Relaxed structures: In0.5Ga0.5As0.9375Sb0.0625/Al0.5Ga0.5As0.5625Sb0.4375 on InP(001)

Each layer is strained to the substrate's lattice, and an alloy is one quasirandom cell.

A superlattice of the two layers (Al14As36Ga20In14Sb12), relaxed in r2SCAN:
96
Lattice="8.3226 0 0 0 8.3226 0 0 0 35.2531" pbc="T T T"
Ga 4.14 4.114 0.686
In 4.171 0.054 0.764
In 0.028 4.176 0.794
In 0.002 8.302 0.84
As 6.113 4.149 2.152
As 2.215 4.228 2.24
As 6.227 0.011 2.345
As 2.105 8.227 2.374
In 2.104 2.109 3.792
In 6.209 2.141 3.813
Ga 2.144 6.19 3.755
In 6.184 6.183 3.793
As 0.114 6.126 5.166
As 0.001 2.188 5.329
As 4.046 6.231 5.314
As 4.149 2.078 5.395
Ga 0.044 4.207 6.697
Ga 4.122 4.166 6.688
In 0.035 8.272 6.705
Ga 4.117 8.308 6.694
As 6.225 4.245 7.989
As 2.101 4.154 8.102
As 6.115 8.232 8.097
As 2.201 0.017 8.209
Ga 2.126 2.126 9.549
Ga 2.197 6.208 9.472
Ga 6.101 6.2 9.452
In 6.209 2.115 9.551
Sb 8.309 6.245 10.832
As 0.118 2.089 10.945
As 4.149 6.128 10.953
As 4.051 2.196 11.072
Ga 4.115 4.201 12.505
In 4.107 8.286 12.462
In 0.069 0.05 12.551
In 0.037 4.123 12.56
As 6.128 4.156 13.921
As 6.227 0.02 13.962
As 2.185 4.271 14.062
As 2.111 8.221 14.155
In 6.191 2.087 15.51
In 6.245 6.25 15.488
In 2.122 2.11 15.555
Ga 2.095 6.221 15.583
As 0.069 6.238 17.024
As 4.107 6.249 17.017
As 4.177 2.081 17.142
As 8.299 2.089 17.056
Al 0.008 0.009 18.389
Al 4.241 4.195 18.39
Al 8.241 4.159 18.383
Ga 4.152 8.295 18.416
As 2.083 0.019 19.779
As 6.236 4.16 19.826
As 6.241 8.32 19.754
Sb 2.084 4.158 19.873
Al 6.242 6.274 21.133
Al 6.161 2.04 21.187
Ga 2.078 6.382 21.243
Al 2.182 1.944 21.305
As 4.197 2.002 22.701
Sb 8.305 2.011 22.744
Sb 4.179 6.29 22.754
Sb 8.301 6.316 22.763
Ga 4.163 4.033 24.095
Al 0 4.159 24.221
Ga 4.18 0.1 24.297
Ga 8.308 0.01 24.419
As 2.117 0.037 25.727
As 6.206 0.045 25.726
Sb 2.129 4.133 25.725
Sb 6.196 4.134 25.729
Ga 6.135 6.366 27.12
Ga 2.09 1.984 27.236
Al 6.232 1.96 27.238
Ga 2.195 6.347 27.152
As 4.171 2.024 28.592
As 8.308 2 28.596
As 4.184 6.301 28.597
Sb 8.307 6.289 28.604
Al 4.245 4.154 29.865
Ga 4.164 0.01 30.024
Al 8.213 4.024 29.973
Al 8.319 0.109 30.16
Sb 2.107 4.131 31.383
As 6.189 4.103 31.377
As 2.135 0.05 31.453
As 6.187 0.049 31.461
Al 6.212 6.219 32.691
Ga 2.096 6.326 32.806
Al 2.235 2.008 32.947
Al 6.1 2.097 32.883
Sb 0 2.059 34.308
Sb 4.179 6.183 34.346
Sb 8.29 6.261 34.264
As 4.173 2.149 34.438
